Relaxed structures: P63/mmc Tm(0001) on P63mc AlN(0001)B

3 cells of Tm(0001) on 4 of AlN(0001)B, with [01-10] along [11-20]; the film is strained by +0.9% and +0.9% in the plane and −0.8% along its normal. The learned potential PET-MAD placed the film on the substrate, for up to three pairs of terminations. DFT then relaxed up to 6 Å on each side of the interface, with the rest of the substrate held and the rest of the film rigid, and the same atoms of each slab alone.

The interface (Al36N36Tm15), relaxed in r2SCAN+rVV10:
87
Lattice="6.2031 0 0 3.1016 5.3721 0 0 0 50.4" pbc="T T F"
N 3.1 5.369 7.602
Al 1.361 0.788 8.686
Al 4.839 0.787 8.685
Al 3.099 3.798 8.686
N 3.099 1.789 9.05
Al 6.2 3.582 9.312
N 6.2 1.818 9.518
N 4.672 4.463 9.521
N 7.728 4.463 9.52
Al 3.1 1.791 11.161
Al 6.202 1.767 11.385
Al 4.63 4.489 11.387
Al 7.775 4.49 11.386
N 1.576 0.911 11.91
N 4.624 0.911 11.91
N 3.1 3.551 11.911
N 6.202 3.581 11.928
Al 1.551 0.895 13.813
Al 4.652 0.895 13.813
Al 3.102 3.581 13.813
Al 6.203 3.581 13.813
N 3.102 1.791 14.402
N 6.203 1.791 14.402
N 4.652 4.477 14.402
N 7.754 4.477 14.402
Al 3.102 1.791 16.299
Al 6.203 1.791 16.299
Al 4.652 4.477 16.299
Al 7.754 4.477 16.299
N 1.551 0.895 16.888
N 4.652 0.895 16.888
N 3.102 3.581 16.888
N 6.203 3.581 16.888
Al 1.551 0.895 18.785
Al 4.652 0.895 18.785
Al 3.102 3.581 18.785
Al 6.203 3.581 18.785
N 3.102 1.791 19.374
N 6.203 1.791 19.374
N 4.652 4.477 19.374
N 7.754 4.477 19.374
Al 3.102 1.791 21.271
Al 6.203 1.791 21.271
Al 4.652 4.477 21.271
Al 7.754 4.477 21.271
N 1.551 0.895 21.86
N 4.652 0.895 21.86
N 3.102 3.581 21.86
N 6.203 3.581 21.86
Al 1.551 0.895 23.757
Al 4.652 0.895 23.757
Al 3.102 3.581 23.757
Al 6.203 3.581 23.757
N 6.204 1.787 24.347
N 4.649 4.479 24.347
N 3.108 1.794 24.368
N 7.755 4.477 24.358
Al 6.211 1.772 26.233
Al 4.643 4.49 26.234
Al 3.129 1.803 26.274
Al 7.76 4.477 26.255
N 1.57 0.905 26.825
N 6.189 3.57 26.792
N 4.676 0.883 26.87
N 3.106 3.603 26.867
Al 6.127 3.534 28.646
Al 1.642 0.947 28.706
Al 4.708 0.847 28.8
Al 3.095 3.645 28.794
N 3.17 1.824 29.296
N 6.274 1.8 29.404
N 4.7 4.531 29.397
Tm 0.497 0.275 31.266
Tm 6.844 3.924 31.322
Tm 3.713 2.146 31.431
Tm 4.721 0.303 34.089
Tm 1.593 2.127 34.067
Tm 4.756 3.936 34.106
Tm 0.602 0.319 36.808
Tm 3.704 2.109 36.808
Tm 6.806 3.9 36.808
Tm 4.735 0.311 39.685
Tm 1.633 2.102 39.685
Tm 4.735 3.893 39.685
Tm 0.602 0.305 42.449
Tm 3.703 2.096 42.449
Tm 6.805 3.886 42.449

The strained slab of P63/mmc Tm(0001) alone (Tm15), relaxed in r2SCAN+rVV10:
15
Lattice="6.2031 0 0 3.1016 5.3721 0 0 0 25.6" pbc="T T F"
Tm 0.756 0.388 7.388
Tm 3.858 2.179 7.385
Tm 6.959 3.97 7.387
Tm 4.901 0.372 10.067
Tm 1.799 2.163 10.067
Tm 4.901 3.953 10.067
Tm 0.767 0.372 12.812
Tm 3.869 2.163 12.812
Tm 6.97 3.953 12.812
Tm 4.9 0.364 15.689
Tm 1.798 2.155 15.689
Tm 4.9 3.946 15.689
Tm 0.766 0.358 18.452
Tm 3.868 2.149 18.452
Tm 6.97 3.94 18.452

The interface (Al36N36Tm15), relaxed in r2SCAN+rVV10:
87
Lattice="6.2031 0 0 3.1016 5.3721 0 0 0 48" pbc="T T F"
Al 1.517 0.88 7.009
Al 4.677 0.877 7.008
Al 3.097 3.615 7.008
N 3.099 1.79 7.23
N 6.198 1.747 7.262
N 4.606 4.501 7.264
N 7.786 4.497 7.263
Al 6.202 1.835 9.119
Al 4.692 4.454 9.119
Al 7.715 4.454 9.118
Al 3.101 1.791 9.241
N 1.55 0.896 9.731
N 4.652 0.895 9.732
N 3.101 3.581 9.732
N 6.204 3.58 9.778
Al 1.551 0.895 11.642
Al 4.652 0.895 11.642
Al 3.102 3.581 11.642
Al 6.203 3.581 11.642
N 3.102 1.791 12.231
N 6.203 1.791 12.231
N 4.652 4.477 12.231
N 7.754 4.477 12.231
Al 3.102 1.791 14.128
Al 6.203 1.791 14.128
Al 4.652 4.477 14.128
Al 7.754 4.477 14.128
N 1.551 0.895 14.717
N 4.652 0.895 14.717
N 3.102 3.581 14.717
N 6.203 3.581 14.717
Al 1.551 0.895 16.614
Al 4.652 0.895 16.614
Al 3.102 3.581 16.614
Al 6.203 3.581 16.614
N 3.102 1.791 17.203
N 6.203 1.791 17.203
N 4.652 4.477 17.203
N 7.754 4.477 17.203
Al 3.102 1.791 19.1
Al 6.203 1.791 19.1
Al 4.652 4.477 19.1
Al 7.754 4.477 19.1
N 1.551 0.895 19.689
N 4.652 0.895 19.689
N 3.102 3.581 19.689
N 6.203 3.581 19.689
Al 1.551 0.895 21.586
Al 4.652 0.895 21.586
Al 3.102 3.581 21.586
Al 6.203 3.581 21.586
N 3.102 1.791 22.174
N 6.203 1.791 22.174
N 4.652 4.477 22.174
N 7.754 4.477 22.174
Al 3.107 1.791 24.067
Al 6.202 1.793 24.073
Al 4.649 4.487 24.067
Al 7.747 4.474 24.067
N 3.1 3.584 24.615
N 1.551 0.908 24.681
N 4.659 0.891 24.68
N 6.192 3.581 24.68
Al 3.099 3.587 26.486
Al 4.639 0.846 26.576
Al 1.601 0.917 26.578
Al 6.159 3.623 26.576
N 3.137 1.841 27.162
N 7.771 4.426 27.162
N 4.591 4.492 27.164
N 6.201 1.797 27.311
Tm 4.458 2.431 29.075
Tm 7.617 2.993 29.076
Tm 3.42 5.348 29.081
Al 3.095 0.007 30.101
Tm 5.173 0.007 32.158
Tm 2.056 1.816 32.152
Tm 5.147 3.584 32.154
Tm 1.03 0.006 34.954
Tm 4.132 1.797 34.954
Tm 7.233 3.588 34.954
Tm 2.061 1.79 37.831
Tm 5.162 3.58 37.831
Tm 8.264 5.371 37.831
Tm 4.131 1.783 40.594
Tm 7.232 3.574 40.594
Tm 4.131 5.365 40.594
